Relaxed structures: Fm-3m Al(110) on Fm-3m Li2Se(110)

9 cells of Al(110) on 4 of Li2Se(110), with [1-1-4] along [1-10]; the film is strained by −0.2% and −0.2% in the plane and +0.4% along its normal. The learned potential PET-MAD placed the film on the substrate, for up to three pairs of terminations. DFT then relaxed up to 6 Å on each side of the interface, with the rest of the substrate held and the rest of the film rigid, and the same atoms of each slab alone.

The interface (Al81Li72Se36), relaxed in r2SCAN+rVV10:
189
Lattice="8.4201 0 0 0 11.9079 0 0 0 44.8" pbc="T T F"
Se 0.004 -0.001 7.199
Se 4.214 -0.001 7.199
Se 0.004 5.953 7.199
Se 4.214 5.953 7.199
Li 2.107 1.322 7.303
Li 6.317 1.322 7.303
Li 2.109 4.629 7.297
Li 6.319 4.629 7.297
Li 2.107 7.276 7.303
Li 6.317 7.276 7.303
Li 2.109 10.583 7.297
Li 6.319 10.583 7.297
Se 2.108 2.977 9.242
Se 6.318 2.977 9.242
Se 2.108 8.931 9.242
Se 6.318 8.931 9.242
Li -0.001 1.465 9.282
Li 4.21 1.465 9.282
Li 0 4.489 9.285
Li 4.21 4.489 9.285
Li -0.001 7.419 9.282
Li 4.21 7.419 9.282
Li 0 10.443 9.285
Li 4.21 10.443 9.285
Se 0.001 0 11.395
Se 4.211 0 11.395
Li 2.105 1.487 11.379
Li 6.315 1.487 11.379
Li 2.109 4.47 11.379
Li 6.319 4.47 11.379
Se 0.001 5.954 11.395
Se 4.211 5.954 11.395
Li 2.105 7.441 11.379
Li 6.315 7.441 11.379
Li 2.109 10.424 11.379
Li 6.319 10.424 11.379
Li 0 1.489 13.473
Li 4.21 1.489 13.473
Se 2.105 2.977 13.473
Se 6.315 2.977 13.473
Li 0 4.465 13.473
Li 4.21 4.465 13.473
Li 0 7.442 13.473
Li 4.21 7.442 13.473
Se 2.105 8.931 13.473
Se 6.315 8.931 13.473
Li 0 10.419 13.473
Li 4.21 10.419 13.473
Se 0 0 15.578
Se 4.21 0 15.578
Li 2.105 1.489 15.578
Li 6.315 1.489 15.578
Li 2.105 4.465 15.578
Li 6.315 4.465 15.578
Se 0 5.954 15.578
Se 4.21 5.954 15.578
Li 2.105 7.442 15.578
Li 6.315 7.442 15.578
Li 2.105 10.419 15.578
Li 6.315 10.419 15.578
Li 0 1.489 17.683
Li 4.21 1.489 17.683
Se 2.105 2.977 17.683
Se 6.315 2.977 17.683
Li 0 4.465 17.683
Li 4.21 4.465 17.683
Li 0 7.442 17.683
Li 4.21 7.442 17.683
Se 2.105 8.931 17.683
Se 6.315 8.931 17.683
Li 0 10.419 17.683
Li 4.21 10.419 17.683
Li 2.109 1.472 19.758
Li 6.32 1.471 19.758
Li 2.095 4.481 19.759
Li 6.305 4.482 19.758
Se 4.204 5.963 19.773
Se 8.412 5.966 19.771
Li 2.096 7.451 19.794
Li 6.305 7.452 19.803
Li 2.109 10.41 19.794
Li 6.32 10.409 19.803
Se 0 11.898 19.774
Se 4.212 11.895 19.771
Li 0.049 1.543 21.804
Li 4.239 1.482 21.817
Li 4.152 4.41 21.804
Li 8.382 4.471 21.816
Se 2.1 2.976 21.851
Se 6.31 2.976 21.858
Li 4.141 7.434 21.877
Li 8.395 7.507 21.853
Se 2.1 8.93 21.937
Li 0.059 10.425 21.877
Li 4.225 10.353 21.853
Se 6.31 8.93 21.951
Se 0.172 0.124 23.874
Li 6.427 1.451 23.892
Li 6.191 4.506 23.888
Se 4.024 5.828 23.874
Se 8.267 6.053 23.869
Se 4.35 11.806 23.87
Li 2.323 1.506 23.959
Li 1.873 4.444 23.957
Li 6.026 7.445 24.082
Li 1.984 7.461 24.136
Li 2.212 10.394 24.142
Li 6.59 10.417 24.083
Al 7.837 6.79 26.316
Al 4.763 11.058 26.317
Al 0.982 0.348 26.35
Al 3.198 5.597 26.351
Al 3.917 8.377 26.403
Al 0.26 9.474 26.402
Al 2.089 2.974 26.454
Al 5.786 1.728 26.589
Al 6.811 4.213 26.588
Al 6.299 8.924 27.616
Al 5.425 6.314 27.742
Al 1.666 7.541 27.733
Al 2.511 10.311 27.732
Al 7.173 11.536 27.741
Al 3.436 1.004 27.827
Al 0.74 4.939 27.83
Al 8.179 2.271 27.885
Al 4.419 3.672 27.886
Al 7.697 6.947 29.233
Al 3.969 8.295 29.191
Al 0.207 9.556 29.19
Al 4.899 10.904 29.233
Al 1.138 0.298 29.257
Al 5.824 1.637 29.295
Al 2.088 2.971 29.256
Al 6.772 4.305 29.294
Al 3.038 5.644 29.257
Al 3.49 0.981 30.643
Al 8.171 2.305 30.649
Al 4.424 3.636 30.649
Al 0.686 4.961 30.643
Al 5.359 6.297 30.631
Al 1.617 7.62 30.623
Al 6.297 8.925 30.611
Al 2.558 10.23 30.623
Al 7.236 11.552 30.631
Al 1.151 0.324 32.061
Al 5.829 1.647 32.061
Al 2.087 2.97 32.061
Al 6.765 4.294 32.061
Al 3.023 5.617 32.061
Al 7.7 6.94 32.061
Al 3.958 8.263 32.061
Al 0.216 9.586 32.061
Al 4.894 10.909 32.061
Al 3.49 0.985 33.502
Al 8.168 2.308 33.502
Al 4.426 3.631 33.502
Al 0.683 4.954 33.502
Al 5.361 6.277 33.502
Al 1.619 7.6 33.502
Al 6.297 8.923 33.502
Al 2.555 10.246 33.502
Al 7.232 11.569 33.502
Al 1.153 0.322 34.876
Al 5.83 1.645 34.876
Al 2.088 2.968 34.876
Al 6.766 4.291 34.876
Al 3.024 5.614 34.876
Al 7.701 6.937 34.876
Al 3.959 8.26 34.876
Al 0.217 9.583 34.876
Al 4.895 10.906 34.876
Al 3.489 0.976 36.351
Al 8.167 2.299 36.351
Al 4.425 3.622 36.351
Al 0.683 4.945 36.351
Al 5.361 6.268 36.351
Al 1.618 7.591 36.351
Al 6.296 8.914 36.351
Al 2.554 10.237 36.351
Al 7.232 11.56 36.351
Al 1.15 0.313 37.675
Al 5.828 1.636 37.675
Al 2.085 2.959 37.675
Al 6.763 4.282 37.675
Al 3.021 5.605 37.675
Al 7.699 6.929 37.675
Al 3.957 8.252 37.675
Al 0.214 9.575 37.675
Al 4.892 10.898 37.675

The strained slab of Fm-3m Al(110) alone (Al81), relaxed in r2SCAN+rVV10:
81
Lattice="8.4201 0 0 0 11.9079 0 0 0 25.6" pbc="T T F"
Al 1.151 0.326 7.161
Al 5.829 1.65 7.161
Al 2.087 2.973 7.161
Al 6.765 4.296 7.161
Al 3.022 5.619 7.161
Al 7.7 6.942 7.161
Al 3.958 8.265 7.161
Al 0.215 9.588 7.161
Al 4.894 10.911 7.161
Al 3.49 0.989 8.529
Al 8.168 2.312 8.529
Al 4.426 3.635 8.529
Al 0.683 4.958 8.529
Al 5.361 6.281 8.529
Al 1.619 7.604 8.529
Al 6.297 8.927 8.529
Al 2.555 10.25 8.529
Al 7.233 11.573 8.529
Al 1.151 0.327 9.969
Al 5.829 1.65 9.969
Al 2.087 2.973 9.969
Al 6.764 4.296 9.969
Al 3.022 5.619 9.969
Al 7.7 6.942 9.969
Al 3.958 8.265 9.969
Al 0.215 9.588 9.969
Al 4.893 10.912 9.969
Al 3.49 0.99 11.358
Al 8.168 2.313 11.358
Al 4.426 3.636 11.358
Al 0.684 4.959 11.358
Al 5.362 6.282 11.358
Al 1.619 7.605 11.358
Al 6.297 8.928 11.358
Al 2.555 10.252 11.358
Al 7.233 11.575 11.358
Al 1.152 0.33 12.791
Al 5.83 1.653 12.791
Al 2.087 2.976 12.791
Al 6.765 4.299 12.791
Al 3.023 5.622 12.791
Al 7.701 6.945 12.791
Al 3.959 8.268 12.791
Al 0.216 9.591 12.791
Al 4.894 10.915 12.791
Al 3.49 0.99 14.232
Al 8.168 2.313 14.232
Al 4.426 3.636 14.232
Al 0.684 4.959 14.232
Al 5.362 6.282 14.232
Al 1.619 7.606 14.232
Al 6.297 8.929 14.232
Al 2.555 10.252 14.232
Al 7.233 11.575 14.232
Al 1.153 0.327 15.606
Al 5.831 1.65 15.606
Al 2.088 2.973 15.606
Al 6.766 4.296 15.606
Al 3.024 5.619 15.606
Al 7.702 6.942 15.606
Al 3.96 8.265 15.606
Al 0.217 9.589 15.606
Al 4.895 10.912 15.606
Al 3.49 0.981 17.081
Al 8.168 2.304 17.081
Al 4.425 3.627 17.081
Al 0.683 4.95 17.081
Al 5.361 6.274 17.081
Al 1.619 7.597 17.081
Al 6.297 8.92 17.081
Al 2.554 10.243 17.081
Al 7.232 11.566 17.081
Al 1.15 0.319 18.405
Al 5.828 1.642 18.405
Al 2.086 2.965 18.405
Al 6.764 4.288 18.405
Al 3.021 5.611 18.405
Al 7.699 6.934 18.405
Al 3.957 8.257 18.405
Al 0.215 9.58 18.405
Al 4.893 10.903 18.405
